Relaxed structures from a DFT study of ReF6 adsorbed on hydroxylated α-Al2O3(0001), with 15.3 bridging OH per nm²

They can include metastable forms and reference structures, such as a clean host or a free molecule. Learned potentials proposed many of the starting structures, and made any amorphous part.

The free adsorbate (6 F and 1 Re atoms, net moment 1 μB), relaxed in r2SCAN+rVV10:
7
pbc="F F F"
Re 0 0 0
F -0.509 -0.154 1.758
F 0.509 0.155 -1.758
F 0.259 -1.819 -0.015
F 1.712 0.306 0.593
F -1.712 -0.307 -0.592
F -0.259 1.819 0.014

A slab (49 Al, 6 F, 21 H, 84 O and 1 Re atoms, net moment 1 μB), relaxed in r2SCAN+rVV10 with the first 35 atoms held:
161
Lattice="12.5758 0 0 -6.2879 10.891 0 0 0 28" pbc="T T F"
Al 0.001 0 5
Al 8.085 1.556 5
Al 3.594 3.112 5
Al -0.897 4.668 5
Al 7.187 6.224 5
Al 2.696 7.78 5
Al -1.796 9.335 5
O 11.002 0.59 5.137
O 1.299 1.069 5.137
O 3.871 1.453 5.137
O 6.511 2.146 5.137
O 9.383 2.625 5.137
O -0.621 3.009 5.137
O 2.019 3.702 5.137
O 4.892 4.181 5.137
O 7.464 4.565 5.137
O -2.472 5.258 5.137
O 0.401 5.737 5.137
O 2.972 6.121 5.137
O 5.612 6.814 5.137
O -4.091 7.293 5.137
O -1.519 7.677 5.137
O 1.121 8.369 5.137
O 3.994 8.848 5.137
O 6.565 9.233 5.137
O -3.37 9.925 5.137
O -0.498 10.404 5.137
O 2.074 10.789 5.137
Al 5.391 1.038 6.002
Al 0.899 2.594 6.002
Al 8.984 4.149 6.002
Al 4.492 5.705 6.002
Al 0.001 7.261 6.002
Al -4.49 8.817 6.002
Al 3.594 10.373 6.002
Al 2.694 0.522 6.278
Al 10.779 2.076 6.28
Al 6.29 3.632 6.285
Al 1.798 5.189 6.281
Al -2.694 6.739 6.28
Al 5.389 8.296 6.281
Al 0.903 9.854 6.28
O 4.272 0.067 7.293
O 6.785 0.555 7.28
O 9.597 0.932 7.275
O -0.215 1.623 7.272
O 2.304 2.118 7.28
O 5.095 2.478 7.292
O 7.866 3.176 7.278
O 10.381 3.673 7.274
O 0.617 4.047 7.281
O 3.372 4.735 7.282
O 5.89 5.225 7.276
O 8.699 5.601 7.278
O -1.113 6.291 7.279
O 1.4 6.787 7.276
O 4.212 7.157 7.276
O 6.975 7.843 7.282
O -3.09 8.339 7.278
O -0.279 8.716 7.279
O 2.481 9.4 7.28
O 4.994 9.891 7.271
O -4.768 10.27 7.284
Al -1.787 9.326 8.132
Al 6.279 10.889 8.141
Al 8.087 1.555 8.152
Al 3.588 3.126 8.164
Al -0.903 4.67 8.157
Al 7.186 6.216 8.159
Al 2.705 7.779 8.158
Al 5.392 1.042 8.609
Al 0.887 2.615 8.603
Al 8.981 4.151 8.614
Al 4.493 5.707 8.62
Al 0.016 7.253 8.611
Al -4.498 8.8 8.606
Al 3.593 10.371 8.614
O 11.193 0.476 9.45
O 1.115 0.988 9.441
O 4.71 4.057 9.447
O 8.36 0.123 9.459
O 3.839 1.653 9.521
O 6.695 2.031 9.459
O 9.198 2.518 9.457
O -0.63 3.236 9.45
O 2.205 3.565 9.492
O 7.463 4.79 9.462
O -2.285 5.144 9.465
O 0.22 5.629 9.462
O 2.97 6.356 9.451
O 5.804 6.706 9.467
O 8.31 7.187 9.47
O -1.516 7.891 9.455
O 1.31 8.263 9.467
O 3.818 8.748 9.47
O 6.578 9.465 9.458
O -3.163 9.8 9.474
O -0.692 10.301 9.488
Al 2.652 0.481 10.269
Al 10.777 2.073 10.383
Al 6.297 3.63 10.402
Al 1.804 5.196 10.398
Al -2.69 6.724 10.395
Al 5.404 8.306 10.406
Al 0.928 9.857 10.396
Al -0.009 0.027 10.716
Al 8.07 1.584 10.725
Al -0.905 4.679 10.736
Al 7.167 6.24 10.736
Al 2.684 7.799 10.737
Al -1.773 9.29 10.689
Al 3.588 3.154 10.762
H 4.973 0.69 11.508
O 5.14 2.636 11.535
O 3.206 4.71 11.546
O -4.699 10.54 11.517
O 4.199 0.066 11.61
O 6.918 0.459 11.585
O 9.604 1.092 11.556
O -0.437 1.544 11.574
O 7.673 3.102 11.614
O -2.04 3.554 11.606
O 0.642 4.214 11.554
O 6.028 5.113 11.588
H 3.952 5.327 11.613
O 8.717 5.784 11.567
O -1.318 6.212 11.615
O 1.545 6.679 11.61
O 4.23 7.34 11.566
O 6.778 7.769 11.623
O -2.924 8.262 11.62
O -0.256 8.891 11.564
O 2.278 9.33 11.623
O 5.176 9.793 11.609
H 0.244 2.223 11.681
H 8.427 3.711 11.654
H -0.541 6.795 11.651
H 7.538 8.37 11.673
H 3.024 9.952 11.663
O 2.564 2.139 11.986
H 7.213 0.228 12.47
H 9.8 1.305 12.468
H 5.187 2.816 12.482
H -1.689 3.296 12.463
H 0.852 4.352 12.486
H 6.271 4.853 12.479
H 8.891 5.944 12.494
H 1.872 6.365 12.459
H 4.398 7.518 12.492
H -2.582 7.959 12.465
H -0.025 8.975 12.487
H 5.508 9.559 12.479
H -4.665 10.8 12.461
H 3.944 0.205 12.583
Re 2.43 2.248 13.848
F 1.585 0.48 13.912
F 3.832 0.838 13.897
F 0.578 2.5 13.919
F 4.136 3.108 13.927
F 2.084 4.137 13.924
F 2.559 2.178 15.715

A slab (49 Al, 6 F, 21 H, 84 O and 1 Re atoms, net moment 1 μB), relaxed in r2SCAN+rVV10 with the first 35 atoms held:
161
Lattice="12.5758 0 0 -6.2879 10.891 0 0 0 28" pbc="T T F"
Al 0.001 0 5
Al 8.085 1.556 5
Al 3.594 3.112 5
Al -0.897 4.668 5
Al 7.187 6.224 5
Al 2.696 7.78 5
Al -1.796 9.335 5
O 11.002 0.59 5.137
O 1.299 1.069 5.137
O 3.871 1.453 5.137
O 6.511 2.146 5.137
O 9.383 2.625 5.137
O -0.621 3.009 5.137
O 2.019 3.702 5.137
O 4.892 4.181 5.137
O 7.464 4.565 5.137
O -2.472 5.258 5.137
O 0.401 5.737 5.137
O 2.972 6.121 5.137
O 5.612 6.814 5.137
O -4.091 7.293 5.137
O -1.519 7.677 5.137
O 1.121 8.369 5.137
O 3.994 8.848 5.137
O 6.565 9.233 5.137
O -3.37 9.925 5.137
O -0.498 10.404 5.137
O 2.074 10.789 5.137
Al 5.391 1.038 6.002
Al 0.899 2.594 6.002
Al 8.984 4.149 6.002
Al 4.492 5.705 6.002
Al 0.001 7.261 6.002
Al -4.49 8.817 6.002
Al 3.594 10.373 6.002
Al 2.695 0.52 6.278
Al 10.778 2.075 6.278
Al 6.289 3.632 6.283
Al 1.799 5.188 6.279
Al -2.695 6.74 6.283
Al 5.39 8.296 6.282
Al 0.902 9.854 6.28
O 4.28 0.06 7.284
O 6.786 0.552 7.285
O 9.595 0.93 7.276
O -0.224 1.624 7.268
O 2.297 2.114 7.275
O 5.104 2.484 7.279
O 7.869 3.177 7.278
O 10.38 3.673 7.275
O 0.611 4.047 7.277
O 3.377 4.731 7.277
O 5.892 5.225 7.279
O 8.7 5.603 7.278
O -1.113 6.292 7.28
O 1.4 6.78 7.275
O 4.211 7.153 7.277
O 6.974 7.846 7.28
O -3.092 8.348 7.29
O -0.278 8.717 7.285
O 2.48 9.397 7.279
O 4.99 9.892 7.272
O -4.768 10.27 7.29
Al 12.56 -0.001 8.142
Al -1.785 9.334 8.144
Al 8.088 1.556 8.151
Al 3.593 3.115 8.152
Al -0.906 4.67 8.154
Al 7.189 6.223 8.158
Al 2.703 7.771 8.152
Al 5.399 1.04 8.613
Al 0.88 2.619 8.593
Al 8.98 4.149 8.614
Al 4.497 5.698 8.617
Al 0.009 7.25 8.612
Al -4.493 8.816 8.62
Al 3.587 10.365 8.614
O 1.065 0.978 9.419
O 8.356 0.115 9.464
O 11.176 0.468 9.467
O 3.867 1.641 9.459
O 6.705 2.034 9.457
O 9.2 2.514 9.458
O -0.63 3.232 9.458
O 2.211 3.574 9.46
O 4.71 4.058 9.46
O 7.467 4.792 9.464
O -2.288 5.145 9.464
O 0.221 5.622 9.464
O 2.976 6.333 9.462
O 5.803 6.7 9.464
O 8.307 7.193 9.469
O -1.525 7.895 9.451
O 1.317 8.248 9.454
O 3.815 8.735 9.463
O 6.563 9.459 9.455
O -3.15 9.851 9.511
O -0.694 10.309 9.519
Al 2.594 0.564 10.259
Al 10.776 2.066 10.392
Al 6.302 3.634 10.407
Al 1.81 5.167 10.393
Al -2.694 6.727 10.407
Al 5.398 8.291 10.395
Al 0.933 9.833 10.389
Al 12.546 0.009 10.73
Al 8.065 1.58 10.719
Al 3.608 3.114 10.737
Al -0.914 4.679 10.724
Al 7.169 6.242 10.736
Al 2.686 7.784 10.726
Al -1.774 9.286 10.71
O 2.522 1.918 11.536
O 5.149 2.666 11.536
O -0.229 8.838 11.529
O -4.718 10.466 11.493
O 6.912 0.446 11.597
O 9.595 1.089 11.564
O -0.424 1.538 11.611
H 0.302 2.182 11.638
O 7.676 3.096 11.617
O 10.524 3.551 11.596
O 0.628 4.184 11.566
O 3.167 4.627 11.623
O 6.033 5.12 11.596
O 8.711 5.779 11.576
O -1.319 6.198 11.617
O 1.554 6.653 11.602
O 4.226 7.319 11.567
O 6.773 7.771 11.619
O -2.94 8.246 11.59
H 7.533 8.375 11.639
O 2.283 9.314 11.612
O 5.154 9.774 11.618
H 8.433 3.704 11.658
H 3.927 5.231 11.676
H -0.569 6.813 11.663
H 3.033 9.93 11.663
H 5.336 0.396 11.806
O -1.83 10.809 12.07
H -4.521 10.498 12.438
H 7.196 0.2 12.487
H 9.75 1.308 12.483
H 2.585 1.766 12.483
H 5.335 2.61 12.476
H -1.718 3.294 12.458
H 0.792 4.431 12.476
H 6.324 4.828 12.463
H 8.883 5.997 12.492
H 1.904 6.396 12.458
H 4.395 7.537 12.483
H -2.676 8.059 12.498
H -0.025 8.931 12.464
H 5.512 9.505 12.468
F -3.714 10.126 13.933
F 5.489 1.454 14.018
F -1.835 8.87 14.015
F -0.057 10.21 14.027
Re -1.891 10.766 14.018
F 3.249 1.37 14.092
F -1.895 10.71 15.871

A slab (49 Al, 6 F, 21 H, 84 O and 1 Re atoms, net moment 1 μB), relaxed in r2SCAN+rVV10 with the first 35 atoms held:
161
Lattice="12.5758 0 0 -6.2879 10.891 0 0 0 28" pbc="T T F"
Al 0.001 0 5
Al 8.085 1.556 5
Al 3.594 3.112 5
Al -0.897 4.668 5
Al 7.187 6.224 5
Al 2.696 7.78 5
Al -1.796 9.335 5
O 11.002 0.59 5.137
O 1.299 1.069 5.137
O 3.871 1.453 5.137
O 6.511 2.146 5.137
O 9.383 2.625 5.137
O -0.621 3.009 5.137
O 2.019 3.702 5.137
O 4.892 4.181 5.137
O 7.464 4.565 5.137
O -2.472 5.258 5.137
O 0.401 5.737 5.137
O 2.972 6.121 5.137
O 5.612 6.814 5.137
O -4.091 7.293 5.137
O -1.519 7.677 5.137
O 1.121 8.369 5.137
O 3.994 8.848 5.137
O 6.565 9.233 5.137
O -3.37 9.925 5.137
O -0.498 10.404 5.137
O 2.074 10.789 5.137
Al 5.391 1.038 6.002
Al 0.899 2.594 6.002
Al 8.984 4.149 6.002
Al 4.492 5.705 6.002
Al 0.001 7.261 6.002
Al -4.49 8.817 6.002
Al 3.594 10.373 6.002
Al 2.696 0.52 6.282
Al 10.781 2.075 6.282
Al 6.289 3.631 6.282
Al 1.798 5.187 6.283
Al -2.694 6.743 6.282
Al 5.391 8.299 6.283
Al 0.899 9.855 6.282
O 4.277 0.067 7.277
O 6.791 0.562 7.275
O 9.599 0.935 7.278
O -0.215 1.623 7.279
O 2.299 2.118 7.276
O 5.107 2.491 7.277
O 7.871 3.179 7.279
O 10.384 3.673 7.277
O 0.616 4.047 7.278
O 3.379 4.734 7.28
O 5.893 5.229 7.277
O 8.701 5.602 7.279
O -1.112 6.29 7.279
O 1.401 6.785 7.277
O 4.209 7.158 7.278
O 6.972 7.846 7.279
O -3.09 8.34 7.275
O -0.282 8.714 7.277
O 2.48 9.402 7.279
O 4.994 9.897 7.277
O -4.774 10.27 7.276
Al 0.003 0.001 8.157
Al 8.087 1.556 8.156
Al 3.596 3.112 8.159
Al -0.895 4.668 8.156
Al 7.189 6.224 8.158
Al 2.698 7.78 8.156
Al -1.795 9.336 8.153
Al 5.389 1.04 8.617
Al 0.898 2.595 8.617
Al 8.983 4.152 8.618
Al 4.491 5.706 8.618
Al 0 7.263 8.617
Al -4.492 8.818 8.617
Al 3.593 10.375 8.618
O 8.36 0.121 9.463
O 11.188 0.479 9.467
O 1.112 0.962 9.461
O 3.865 1.677 9.457
O 6.699 2.036 9.462
O 9.2 2.52 9.466
O -0.622 3.234 9.462
O 2.205 3.592 9.465
O 4.707 4.074 9.466
O 7.462 4.789 9.464
O -2.286 5.147 9.468
O 0.216 5.632 9.465
O 2.971 6.345 9.463
O 5.798 6.703 9.467
O 8.3 7.187 9.466
O -1.523 7.899 9.459
O 1.307 8.259 9.467
O 3.809 8.744 9.465
O 6.563 9.455 9.461
O -3.184 9.814 9.459
O -0.68 10.297 9.459
Al 2.696 0.518 10.393
Al 10.784 2.074 10.393
Al 6.29 3.631 10.396
Al 1.801 5.186 10.394
Al -2.691 6.743 10.399
Al 5.394 8.299 10.394
Al 0.9 9.854 10.399
Al 12.56 0.021 10.73
Al 8.066 1.578 10.727
Al 3.572 3.129 10.735
Al -0.918 4.691 10.728
Al 7.167 6.245 10.73
Al 2.675 7.803 10.728
Al -1.816 9.355 10.721
O 6.93 0.451 11.598
H 4.823 0.61 11.635
O 9.607 1.1 11.566
O -0.421 1.545 11.624
O 2.436 2.003 11.595
O 5.12 2.655 11.551
O 7.663 3.099 11.627
O -2.045 3.558 11.607
O 0.624 4.215 11.567
O 3.17 4.655 11.627
O 6.034 5.116 11.603
O 8.708 5.769 11.57
O -1.321 6.212 11.626
O 1.547 6.671 11.605
O 4.217 7.326 11.568
O 6.766 7.769 11.626
O -2.948 8.23 11.599
O -0.276 8.881 11.561
O 2.273 9.324 11.626
O 5.142 9.782 11.608
O -4.763 10.438 11.565
O -2.214 10.882 11.604
H 0.337 2.155 11.651
H 8.414 3.716 11.658
H 3.927 5.264 11.656
H -0.573 6.832 11.658
H 7.517 8.387 11.651
H 3.022 9.943 11.655
H -1.672 3.282 12.447
H 1.914 6.399 12.45
H 5.517 9.512 12.45
H 7.253 0.196 12.464
H 9.779 1.329 12.479
H 2.724 1.732 12.471
H 5.312 2.77 12.481
H 0.798 4.443 12.479
H 6.378 4.835 12.453
H 8.882 6.01 12.48
H 4.387 7.566 12.478
H -2.599 8.002 12.464
H -0.136 9.093 12.484
H -4.572 10.66 12.478
F 2.643 0.426 14.198
F 5.156 1.063 14.178
F -1.731 9.445 14.189
Re -2.164 10.885 15.277
F -0.698 10.468 16.338
F 3.698 1.425 16.355
F -3.205 9.82 16.354
